Relaxed crystal structures

LiNbTeO6 (R3), relaxed in r2SCAN:
{"group": "R3", "cell": {"a": 5.124, "c": 13.467}, "sites": [["Li", "3a", 0, 0, 0], ["Nb", "3a", 0, 0, 0.2793], ["Te", "3a", 0, 0, 0.7802], ["O", "9b", 0.0138, 0.4075, 0.5365], ["O", "9b", 0.0444, 0.705, 0.3696]]}

CaPdTeO6 (P-31c), relaxed in r2SCAN:
{"group": "P-31c", "cell": {"a": 5.162, "c": 10.092}, "sites": [["Ca", "2b", 0, 0, 0], ["Pd", "2c", "1/3", "2/3", 0.25], ["Te", "2d", "2/3", "1/3", 0.25], ["O", "12i", 0.0092, 0.3695, 0.6432]]}

LiTaTeO6 (R3), relaxed in PBEsol:
{"group": "R3", "cell": {"a": 5.136, "c": 13.449}, "sites": [["Li", "3a", 0, 0, 0], ["Ta", "3a", 0, 0, 0.2803], ["Te", "3a", 0, 0, 0.7807], ["O", "9b", 0.013, 0.406, 0.5364], ["O", "9b", 0.0446, 0.7065, 0.3688]]}
